Relaxed structures: F-43m GaSb(100) on P4mm BaTiO3(100)

4 cells of GaSb(100) on 5 of BaTiO3(100), with [01-1] along [02-1]; the film is strained by +4.5% and +2.9% in the plane and −3.4% along its normal. The learned potential PET-MAD placed the film on the substrate, for up to three pairs of terminations. DFT then relaxed up to 6 Å on each side of the interface, with the rest of the substrate held and the rest of the film rigid, and the same atoms of each slab alone.

The interface (25 Ba, 32 Ga, 75 O, 32 Sb and 25 Ti atoms), relaxed in r2SCAN+rVV10:
189
Lattice="-7.9523 4.0379 0 -3.9762 -8.0758 0 0 0 56" pbc="T T F"
Ba -3.967 -8.055 7.296
O -5.971 -6.108 7.251
Ba -7.943 -4.018 7.296
Ba -3.967 -4.018 7.296
O -9.947 -2.07 7.251
O -5.971 -2.07 7.251
O -1.995 -2.07 7.251
Ba -7.943 0.02 7.296
Ba -3.966 0.02 7.296
O -5.971 1.968 7.251
Ti -5.949 -6.001 9.144
Ti -9.925 -1.964 9.144
Ti -5.949 -1.964 9.144
Ti -1.972 -1.964 9.144
Ti -5.949 2.074 9.144
O -3.985 -6.096 9.162
O -9.943 -4.107 9.154
O -5.966 -4.107 9.154
O -7.961 -2.058 9.162
O -3.985 -2.058 9.162
O -9.943 -0.069 9.154
O -5.966 -0.069 9.154
O -1.99 -0.069 9.154
O -7.961 1.98 9.162
O -3.985 1.98 9.162
Ba -3.973 -8.062 11.202
O -5.966 -6.103 11.191
Ba -7.949 -4.024 11.202
Ba -3.973 -4.024 11.202
O -9.943 -2.065 11.191
O -5.966 -2.065 11.191
O -1.99 -2.065 11.191
Ba -7.949 0.014 11.202
Ba -3.973 0.014 11.202
O -5.966 1.973 11.191
O -3.976 -6.101 13.162
Ti -5.964 -5.989 13.162
O -9.94 -4.123 13.162
O -5.964 -4.123 13.162
O -7.952 -2.064 13.162
O -3.976 -2.063 13.162
Ti -9.94 -1.951 13.162
Ti -5.964 -1.951 13.162
Ti -1.988 -1.951 13.162
O -9.94 -0.085 13.162
O -5.964 -0.085 13.162
O -1.988 -0.085 13.162
O -7.952 1.974 13.162
O -3.976 1.974 13.162
Ti -5.964 2.087 13.162
Ba -3.976 -8.063 15.15
O -5.964 -6.101 15.15
Ba -7.952 -4.025 15.15
Ba -3.976 -4.025 15.15
O -9.94 -2.064 15.15
O -5.964 -2.063 15.15
O -1.988 -2.063 15.15
Ba -7.952 0.013 15.15
Ba -3.976 0.013 15.15
O -5.964 1.974 15.15
O -3.976 -6.101 17.138
Ti -5.964 -5.989 17.138
O -9.94 -4.123 17.138
O -5.964 -4.123 17.138
O -7.952 -2.064 17.138
O -3.976 -2.063 17.138
Ti -9.94 -1.951 17.138
Ti -5.964 -1.951 17.138
Ti -1.988 -1.951 17.138
O -9.94 -0.085 17.138
O -5.964 -0.085 17.138
O -1.988 -0.085 17.138
O -7.952 1.974 17.138
O -3.976 1.974 17.138
Ti -5.964 2.087 17.138
Ba -3.976 -8.063 19.126
O -5.964 -6.101 19.126
Ba -7.952 -4.025 19.126
Ba -3.976 -4.025 19.126
O -9.94 -2.064 19.126
O -5.964 -2.063 19.126
O -1.988 -2.063 19.126
Ba -7.952 0.013 19.126
Ba -3.976 0.013 19.126
O -5.964 1.974 19.126
O -3.939 -6.114 21.118
Ti -6.019 -6.006 21.089
O -9.917 -4.121 21.128
O -5.95 -4.139 21.114
O -7.917 -2.07 21.121
O -3.943 -2.077 21.135
Ti -6.007 -1.957 21.062
Ti -2.038 -1.95 21.105
Ti -9.98 -1.926 21.087
O -9.92 -0.083 21.097
O -5.95 -0.113 21.118
O -1.988 -0.086 21.127
O -7.908 1.983 21.107
O -3.937 1.962 21.122
Ti -6.022 2.109 21.105
Ba -4.019 -8.032 23.124
Ba -4 -4.094 23.119
Ba -7.951 -4.039 23.061
O -5.941 -2.102 23.128
O -1.886 -2.097 23.087
O -9.945 -1.99 23.114
Ba -7.904 0.046 23.145
Ba -4.062 -0.012 23.139
O -5.952 1.973 23.12
O -5.938 -6.104 23.158
O -9.976 -3.97 24.909
O -7.878 -2.174 24.947
O -3.915 -2.103 24.896
Ti -6.059 -2.114 24.99
Ti -2.145 -1.993 24.989
Ti -9.879 -1.849 25.014
O -1.982 -0.129 24.951
O -9.818 -0.026 25.043
Ti -6.192 -6.204 25.087
O -3.992 1.984 25.075
Ti -5.959 2.374 25.068
O -5.838 -4.187 25.33
O -7.773 1.83 25.329
O -3.791 -5.926 25.364
O -5.997 -0.307 25.392
Ga -4.565 -4.769 26.778
Ga -7.127 0.546 26.788
Sb -5.831 -6.919 27.866
Sb -3.538 -2.689 27.935
Sb -8.31 -1.45 27.946
Sb -5.847 2.694 27.903
Ga -7.832 3.949 29.244
Ga -5.909 -2.072 29.252
Ga -3.841 1.943 29.449
Ga -9.884 -0.042 29.551
Sb -4.902 -0.085 30.847
Sb -6.854 -4.068 30.854
Sb -10.887 -2.132 30.876
Sb -8.836 2.014 30.882
Ga -4.889 -5.109 32.347
Ga -8.865 -3.09 32.347
Ga -2.901 -1.071 32.347
Ga -6.877 0.948 32.347
Sb -3.895 -3.088 33.815
Sb -7.871 -1.069 33.815
Sb -1.907 0.95 33.815
Sb -5.883 2.969 33.815
Ga -5.883 -2.08 35.297
Ga -9.859 -0.061 35.297
Ga -3.895 1.958 35.297
Ga -7.871 3.977 35.297
Sb -6.877 -4.098 36.765
Sb -10.853 -2.079 36.765
Sb -4.889 -0.06 36.765
Sb -8.865 1.959 36.765
Ga -4.889 -5.109 38.247
Ga -8.865 -3.09 38.247
Ga -2.901 -1.071 38.247
Ga -6.877 0.948 38.247
Sb -3.895 -3.088 39.715
Sb -7.871 -1.069 39.715
Sb -1.907 0.95 39.715
Sb -5.883 2.969 39.715
Ga -5.883 -2.08 41.197
Ga -9.859 -0.061 41.197
Ga -3.895 1.958 41.197
Ga -7.871 3.977 41.197
Sb -6.877 -4.098 42.665
Sb -10.853 -2.079 42.665
Sb -4.889 -0.06 42.665
Sb -8.865 1.959 42.665
Ga -4.889 -5.109 44.147
Ga -8.865 -3.09 44.147
Ga -2.901 -1.071 44.147
Ga -6.877 0.948 44.147
Sb -3.893 -3.085 45.602
Sb -7.874 -1.073 45.599
Sb -1.91 0.946 45.599
Sb -5.881 2.972 45.602
Ga -5.886 -2.08 47.13
Ga -9.857 -0.062 47.13
Ga -3.893 1.957 47.13
Ga -7.874 3.977 47.13
Sb -3.15 -5.995 48.681
Sb -6.622 -4.224 48.682
Sb -5.138 0.062 48.681
Sb -8.61 1.833 48.682
Ga -8.861 -3.091 48.757
Ga -2.897 -1.072 48.757

The strained slab of F-43m GaSb(100) alone (32 Ga and 32 Sb atoms), relaxed in r2SCAN+rVV10:
64
Lattice="-7.9523 4.0379 0 -3.9762 -8.0758 0 0 0 34.56" pbc="T T F"
Ga -4.865 -5.091 6.709
Ga -6.853 0.966 6.71
Sb -9.711 -4.842 6.784
Sb -3.747 -2.823 6.783
Sb -7.974 -1.301 6.784
Sb -2.01 0.719 6.783
Ga -7.849 -6.101 8.391
Ga -11.826 -4.082 8.389
Ga -5.861 -2.063 8.389
Ga -9.837 -0.043 8.391
Sb -6.856 -4.081 9.897
Sb -10.829 -2.064 9.896
Sb -4.865 -0.046 9.896
Sb -8.844 1.976 9.897
Ga -4.866 -5.092 11.381
Ga -8.843 -3.073 11.381
Ga -2.878 -1.054 11.381
Ga -6.855 0.965 11.381
Sb -5.861 -7.109 12.849
Sb -9.837 -5.09 12.849
Sb -3.873 -3.071 12.849
Sb -7.849 -1.053 12.849
Ga -7.848 -6.101 14.331
Ga -11.825 -4.083 14.331
Ga -5.86 -2.063 14.331
Ga -9.837 -0.045 14.331
Sb -6.855 -4.081 15.799
Sb -10.831 -2.062 15.799
Sb -4.867 -0.043 15.799
Sb -8.843 1.976 15.799
Ga -4.866 -5.092 17.281
Ga -8.843 -3.073 17.281
Ga -2.878 -1.054 17.281
Ga -6.855 0.965 17.281
Sb -5.861 -7.109 18.749
Sb -9.837 -5.09 18.749
Sb -3.873 -3.071 18.749
Sb -7.849 -1.053 18.749
Ga -7.848 -6.101 20.231
Ga -11.825 -4.083 20.231
Ga -5.86 -2.063 20.231
Ga -9.837 -0.045 20.231
Sb -6.855 -4.081 21.699
Sb -10.831 -2.062 21.699
Sb -4.867 -0.043 21.699
Sb -8.843 1.976 21.699
Ga -4.866 -5.092 23.181
Ga -8.843 -3.073 23.181
Ga -2.878 -1.054 23.181
Ga -6.855 0.965 23.181
Sb -5.863 -7.114 24.633
Sb -9.834 -5.087 24.636
Sb -3.87 -3.068 24.636
Sb -7.851 -1.057 24.633
Ga -7.846 -6.102 26.165
Ga -11.828 -4.082 26.164
Ga -5.864 -2.063 26.164
Ga -9.835 -0.046 26.165
Sb -3.127 -5.979 27.715
Sb -6.6 -4.207 27.716
Sb -5.115 0.078 27.715
Sb -8.588 1.85 27.716
Ga -8.839 -3.075 27.792
Ga -2.875 -1.056 27.792

The interface (25 Ba, 32 Ga, 75 O, 32 Sb and 25 Ti atoms), relaxed in r2SCAN+rVV10:
189
Lattice="-7.9523 4.0379 0 -3.9762 -8.0758 0 0 0 56" pbc="T T F"
O -3.88 -6.147 6.913
O -9.894 -4.188 6.935
O -5.917 -4.189 6.935
O -7.856 -2.109 6.913
O -3.88 -2.109 6.913
O -9.893 -0.151 6.935
O -5.917 -0.151 6.935
O -1.941 -0.151 6.935
O -7.856 1.929 6.913
O -3.88 1.929 6.913
Ti -6.04 -5.98 7.045
Ti -10.016 -1.942 7.045
Ti -6.04 -1.942 7.045
Ti -2.064 -1.942 7.045
Ti -6.04 2.096 7.045
Ba -7.971 -4.029 8.846
Ba -3.995 -4.029 8.846
Ba -7.971 0.009 8.846
Ba -3.995 0.009 8.846
Ba -0.019 0.009 8.846
O -5.942 -6.109 8.925
O -9.918 -2.072 8.925
O -5.942 -2.072 8.925
O -1.966 -2.072 8.925
O -5.942 1.966 8.925
O -3.928 -6.114 10.913
Ti -6.033 -5.975 10.931
O -9.921 -4.141 10.915
O -5.945 -4.141 10.915
O -7.904 -2.076 10.913
O -3.928 -2.076 10.913
Ti -10.009 -1.937 10.931
Ti -6.033 -1.937 10.931
Ti -2.057 -1.937 10.931
O -9.921 -0.103 10.915
O -5.945 -0.103 10.915
O -1.969 -0.103 10.915
O -7.904 1.962 10.913
O -3.928 1.962 10.913
Ti -6.033 2.101 10.931
Ba -3.976 -8.063 12.899
O -5.964 -6.101 12.899
Ba -7.952 -4.025 12.899
Ba -3.976 -4.025 12.899
O -9.94 -2.064 12.899
O -5.964 -2.063 12.899
O -1.988 -2.063 12.899
Ba -7.952 0.013 12.899
Ba -3.976 0.013 12.899
O -5.964 1.974 12.899
O -3.976 -6.101 14.887
Ti -5.964 -5.989 14.887
O -9.94 -4.123 14.887
O -5.964 -4.123 14.887
O -7.952 -2.064 14.887
O -3.976 -2.063 14.887
Ti -9.94 -1.951 14.887
Ti -5.964 -1.951 14.887
Ti -1.988 -1.951 14.887
O -9.94 -0.085 14.887
O -5.964 -0.085 14.887
O -1.988 -0.085 14.887
O -7.952 1.974 14.887
O -3.976 1.974 14.887
Ti -5.964 2.087 14.887
Ba -3.976 -8.063 16.875
O -5.964 -6.101 16.875
Ba -7.952 -4.025 16.875
Ba -3.976 -4.025 16.875
O -9.94 -2.064 16.875
O -5.964 -2.063 16.875
O -1.988 -2.063 16.875
Ba -7.952 0.013 16.875
Ba -3.976 0.013 16.875
O -5.964 1.974 16.875
O -3.976 -6.101 18.863
Ti -5.964 -5.989 18.863
O -9.94 -4.123 18.863
O -5.964 -4.123 18.863
O -7.952 -2.064 18.863
O -3.976 -2.063 18.863
Ti -9.94 -1.951 18.863
Ti -5.964 -1.951 18.863
Ti -1.988 -1.951 18.863
O -9.94 -0.085 18.863
O -5.964 -0.085 18.863
O -1.988 -0.085 18.863
O -7.952 1.974 18.863
O -3.976 1.974 18.863
Ti -5.964 2.087 18.863
Ba -4.006 -8.033 20.843
O -5.999 -6.107 20.824
Ba -7.919 -3.997 20.845
Ba -3.979 -4.025 20.842
O -9.939 -2.091 20.824
O -1.957 -2.064 20.825
O -5.963 -2.039 20.828
Ba -7.984 -0.025 20.842
Ba -3.945 -0.029 20.845
O -5.964 1.981 20.882
Ti -5.964 2.037 22.704
O -3.992 -6.1 22.847
O -9.95 -0.072 22.85
Ti -5.953 -6.003 22.916
O -9.944 -4.17 22.948
O -5.967 -4.098 22.857
Ti -9.945 -1.954 22.91
O -7.95 -2.049 22.862
Ti -5.964 -1.97 22.925
O -3.966 -2.047 22.853
Ti -1.993 -1.968 22.917
O -1.979 -0.072 22.87
O -7.89 1.963 22.948
O -4.04 1.959 22.949
O -5.96 -0.015 22.953
O -5.973 -6.103 24.746
O -1.983 -2.081 24.748
O -9.969 -2.048 24.746
Ba -3.982 -8.033 24.832
Ba -7.952 -4.015 24.817
Ba -3.977 -4.024 24.812
O -5.939 -2.086 24.752
Ba -7.976 -0.02 24.833
Ba -3.948 -0.027 24.848
O -5.961 1.982 25.483
Ga -5.985 2 27.3
Sb -5.129 -6.315 28.316
Sb -8.911 -3.841 28.294
Sb -2.9 -1.793 28.319
Sb -7.066 -0.219 28.303
Ga -4.02 -4.053 28.501
Ga -7.095 -5.061 29.868
Ga -10.941 -3.079 29.894
Ga -5.034 -0.986 29.897
Ga -8.886 0.998 29.873
Sb -6.007 -3.054 31.363
Sb -9.973 -1.01 31.364
Sb -4.02 0.997 31.395
Sb -7.982 3.017 31.395
Ga -4.014 -4.051 32.87
Ga -7.99 -2.032 32.87
Ga -2.026 -0.013 32.87
Ga -6.002 2.005 32.87
Sb -5.008 -6.069 34.337
Sb -8.984 -4.05 34.337
Sb -3.02 -2.031 34.337
Sb -6.996 -0.012 34.337
Ga -6.996 -5.061 35.82
Ga -10.972 -3.042 35.82
Ga -5.008 -1.023 35.82
Ga -8.984 0.996 35.82
Sb -6.002 -3.04 37.288
Sb -9.978 -1.021 37.288
Sb -4.014 0.998 37.288
Sb -7.99 3.016 37.288
Ga -4.014 -4.051 38.77
Ga -7.99 -2.032 38.77
Ga -2.026 -0.013 38.77
Ga -6.002 2.005 38.77
Sb -5.008 -6.069 40.238
Sb -8.984 -4.05 40.238
Sb -3.02 -2.031 40.238
Sb -6.996 -0.012 40.238
Ga -6.996 -5.061 41.72
Ga -10.972 -3.042 41.72
Ga -5.008 -1.023 41.72
Ga -8.984 0.996 41.72
Sb -6.002 -3.04 43.188
Sb -9.978 -1.021 43.188
Sb -4.014 0.998 43.188
Sb -7.99 3.016 43.188
Ga -4.014 -4.051 44.67
Ga -7.99 -2.032 44.67
Ga -2.026 -0.013 44.67
Ga -6.002 2.005 44.67
Sb -5.011 -6.073 46.121
Sb -8.982 -4.047 46.124
Sb -3.017 -2.028 46.124
Sb -6.999 -0.016 46.121
Ga -6.994 -5.062 47.653
Ga -10.975 -3.042 47.653
Ga -5.011 -1.023 47.653
Ga -8.982 0.995 47.653
Sb -5.747 -3.166 49.205
Sb -10.227 -0.9 49.204
Sb -4.263 1.119 49.204
Sb -7.735 2.89 49.205
Ga -7.986 -2.034 49.28
Ga -2.022 -0.015 49.28

The interface (25 Ba, 32 Ga, 75 O, 32 Sb and 25 Ti atoms), relaxed in r2SCAN+rVV10:
189
Lattice="-7.9523 4.0379 0 -3.9762 -8.0758 0 0 0 57.6" pbc="T T F"
Ba -3.967 -8.055 7.202
O -5.971 -6.108 7.157
Ba -7.943 -4.018 7.202
Ba -3.967 -4.018 7.202
O -9.947 -2.07 7.157
O -5.971 -2.07 7.157
O -1.995 -2.07 7.157
Ba -7.943 0.02 7.202
Ba -3.966 0.02 7.202
O -5.971 1.968 7.157
O -3.985 -6.096 9.068
Ti -5.949 -6.001 9.05
O -9.943 -4.107 9.06
O -5.966 -4.107 9.06
O -7.961 -2.058 9.068
O -3.985 -2.058 9.068
Ti -9.925 -1.964 9.05
Ti -5.949 -1.964 9.05
Ti -1.972 -1.964 9.05
O -9.943 -0.069 9.06
O -5.966 -0.069 9.06
O -1.99 -0.069 9.06
O -7.961 1.98 9.068
O -3.985 1.98 9.068
Ti -5.949 2.074 9.05
Ba -3.973 -8.062 11.108
O -5.966 -6.103 11.097
Ba -7.949 -4.024 11.108
Ba -3.973 -4.024 11.108
O -9.943 -2.065 11.097
O -5.966 -2.065 11.097
O -1.99 -2.065 11.097
Ba -7.949 0.014 11.108
Ba -3.973 0.014 11.108
O -5.966 1.973 11.097
O -3.976 -6.101 13.068
Ti -5.964 -5.989 13.068
O -9.94 -4.123 13.068
O -5.964 -4.123 13.068
O -7.952 -2.064 13.068
O -3.976 -2.063 13.068
Ti -9.94 -1.951 13.068
Ti -5.964 -1.951 13.068
Ti -1.988 -1.951 13.068
O -9.94 -0.085 13.068
O -5.964 -0.085 13.068
O -1.988 -0.085 13.068
O -7.952 1.974 13.068
O -3.976 1.974 13.068
Ti -5.964 2.087 13.068
Ba -3.976 -8.063 15.056
O -5.964 -6.101 15.056
Ba -7.952 -4.025 15.056
Ba -3.976 -4.025 15.056
O -9.94 -2.064 15.056
O -5.964 -2.063 15.056
O -1.988 -2.063 15.056
Ba -7.952 0.013 15.056
Ba -3.976 0.013 15.056
O -5.964 1.974 15.056
O -3.976 -6.101 17.044
Ti -5.964 -5.989 17.044
O -9.94 -4.123 17.044
O -5.964 -4.123 17.044
O -7.952 -2.064 17.044
O -3.976 -2.063 17.044
Ti -9.94 -1.951 17.044
Ti -5.964 -1.951 17.044
Ti -1.988 -1.951 17.044
O -9.94 -0.085 17.044
O -5.964 -0.085 17.044
O -1.988 -0.085 17.044
O -7.952 1.974 17.044
O -3.976 1.974 17.044
Ti -5.964 2.087 17.044
Ba -3.976 -8.063 19.032
O -5.964 -6.101 19.032
Ba -7.952 -4.025 19.032
Ba -3.976 -4.025 19.032
O -9.94 -2.064 19.032
O -5.964 -2.063 19.032
O -1.988 -2.063 19.032
Ba -7.952 0.013 19.032
Ba -3.976 0.013 19.032
O -5.964 1.974 19.032
Ti -5.962 2.062 20.946
Ti -5.965 -6.017 20.978
O -9.936 -4.114 21.049
O -7.947 -2.079 21.037
Ti -9.923 -1.988 20.951
Ti -5.949 -1.99 20.975
Ti -1.998 -1.971 20.956
O -9.938 -0.079 21.026
O -5.952 -0.084 21.048
O -2.007 -0.079 21.048
O -7.939 1.972 21.028
O -3.987 -6.115 21.055
O -5.955 -4.12 21.051
O -3.96 -2.073 21.063
O -3.989 1.969 21.063
Ba -7.927 -0.034 22.912
Ba -4.009 -8.055 22.961
Ba -7.911 -4.076 23.038
Ba -3.933 -4.047 23.006
O -6.006 -6.104 23.129
O -5.968 -2.094 23.103
O -1.907 -2.076 23.088
O -9.904 -2.017 23.057
Ba -4.006 0.038 23.102
O -6.017 1.951 23.119
O -10.049 -4.072 24.889
Ti -9.869 -2.072 24.867
Ti -2.038 -1.91 24.902
Ti -6.058 2.178 24.925
Ti -5.745 -5.988 25.002
O -3.94 -6.046 25.014
Ti -5.881 -2.126 24.957
O -3.938 -2.086 24.955
O -1.945 -0.117 25.016
O -5.97 -4.134 25.075
O -8.009 -2.169 25.144
O -6.237 -0.225 25.163
O -9.713 -0.127 25.187
O -7.962 1.806 25.345
O -4.22 1.954 25.302
Ga -7.973 -0.05 26.103
Ga -7.944 -5.552 27.178
Ga -5.607 -6.642 27.865
Sb -10.738 -4.24 27.979
Sb -5.262 -1.939 28.136
Ga -7.672 -0.619 28.422
Sb -3.443 -0.134 29.52
Sb -5.515 -4.377 29.646
Sb -9.39 -2.288 29.683
Sb -7.437 1.71 29.789
Ga -3.456 -5.237 31.137
Ga -1.554 -1.254 31.135
Ga -7.417 -3.321 31.182
Ga -5.357 0.773 31.175
Sb -4.448 -7.307 32.628
Sb -8.424 -5.288 32.628
Sb -2.46 -3.269 32.628
Sb -6.436 -1.25 32.628
Ga -6.436 -6.299 34.11
Ga -10.412 -4.28 34.11
Ga -4.448 -2.261 34.11
Ga -8.424 -0.242 34.11
Sb -5.442 -4.279 35.578
Sb -9.418 -2.26 35.578
Sb -3.454 -0.241 35.578
Sb -7.43 1.778 35.578
Ga -3.454 -5.29 37.06
Ga -7.43 -3.271 37.06
Ga -1.466 -1.252 37.06
Ga -5.442 0.767 37.06
Sb -4.448 -7.307 38.528
Sb -8.424 -5.288 38.528
Sb -2.46 -3.269 38.528
Sb -6.436 -1.25 38.528
Ga -6.436 -6.299 40.011
Ga -10.412 -4.28 40.011
Ga -4.448 -2.261 40.011
Ga -8.424 -0.242 40.011
Sb -5.442 -4.279 41.479
Sb -9.418 -2.26 41.479
Sb -3.454 -0.241 41.479
Sb -7.43 1.778 41.479
Ga -3.454 -5.29 42.961
Ga -7.43 -3.271 42.961
Ga -1.466 -1.252 42.961
Ga -5.442 0.767 42.961
Sb -4.448 -7.307 44.429
Sb -8.424 -5.288 44.429
Sb -2.46 -3.269 44.429
Sb -6.436 -1.25 44.429
Ga -6.417 -6.308 45.913
Ga -10.43 -4.266 45.919
Ga -4.466 -2.247 45.919
Ga -8.405 -0.251 45.913
Sb -5.446 -4.278 47.393
Sb -9.418 -2.255 47.407
Sb -3.454 -0.236 47.407
Sb -7.434 1.779 47.393
Ga -3.181 -4.734 48.741
Ga -7.704 -3.819 48.737
Ga -1.74 -1.8 48.737
Ga -5.169 1.322 48.741
Sb -8.461 -5.262 50.695
Sb -2.497 -3.243 50.695

The strained slab of F-43m GaSb(100) alone (32 Ga and 32 Sb atoms), relaxed in r2SCAN+rVV10:
64
Lattice="-7.9523 4.0379 0 -3.9762 -8.0758 0 0 0 38.4" pbc="T T F"
Sb -10.02 -2.976 6.968
Ga -7.907 -1.676 7.692
Sb -3.422 -2.202 8.681
Ga -5.911 -1.034 9.077
Ga -9.312 -4.179 9.287
Ga -3.52 -7.003 9.441
Sb -1.72 -0.451 10.277
Sb -5.7 1.414 10.29
Sb -3.723 -4.501 10.395
Sb -7.629 -2.556 10.616
Ga -7.711 2.46 11.828
Ga -3.69 0.528 11.857
Ga -5.634 -3.604 12.005
Ga -9.678 -1.47 11.952
Sb -6.683 -5.566 13.39
Sb -10.659 -3.547 13.39
Sb -4.695 -1.528 13.39
Sb -8.671 0.491 13.39
Ga -4.695 -6.577 14.873
Ga -8.671 -4.558 14.873
Ga -2.707 -2.539 14.873
Ga -6.683 -0.52 14.873
Sb -3.701 -4.556 16.341
Sb -7.677 -2.537 16.341
Sb -1.713 -0.518 16.341
Sb -5.689 1.501 16.341
Ga -5.689 -3.548 17.823
Ga -9.665 -1.529 17.823
Ga -3.701 0.49 17.823
Ga -7.677 2.509 17.823
Sb -6.683 -5.566 19.291
Sb -10.659 -3.547 19.291
Sb -4.695 -1.528 19.291
Sb -8.671 0.491 19.291
Ga -4.695 -6.577 20.773
Ga -8.671 -4.558 20.773
Ga -2.707 -2.539 20.773
Ga -6.683 -0.52 20.773
Sb -3.701 -4.556 22.241
Sb -7.677 -2.537 22.241
Sb -1.713 -0.518 22.241
Sb -5.689 1.501 22.241
Ga -5.689 -3.548 23.723
Ga -9.665 -1.529 23.723
Ga -3.701 0.49 23.723
Ga -7.677 2.509 23.723
Sb -6.683 -5.566 25.191
Sb -10.659 -3.547 25.191
Sb -4.695 -1.528 25.191
Sb -8.671 0.491 25.191
Ga -4.676 -6.585 26.675
Ga -8.689 -4.544 26.681
Ga -2.724 -2.525 26.681
Ga -6.664 -0.529 26.675
Sb -3.705 -4.555 28.156
Sb -7.677 -2.532 28.169
Sb -1.712 -0.513 28.169
Sb -5.693 1.502 28.156
Ga -5.963 -4.096 29.499
Ga -9.392 -0.974 29.504
Ga -3.428 1.045 29.504
Ga -7.951 1.961 29.499
Sb -6.72 -5.539 31.457
Sb -8.708 0.518 31.457
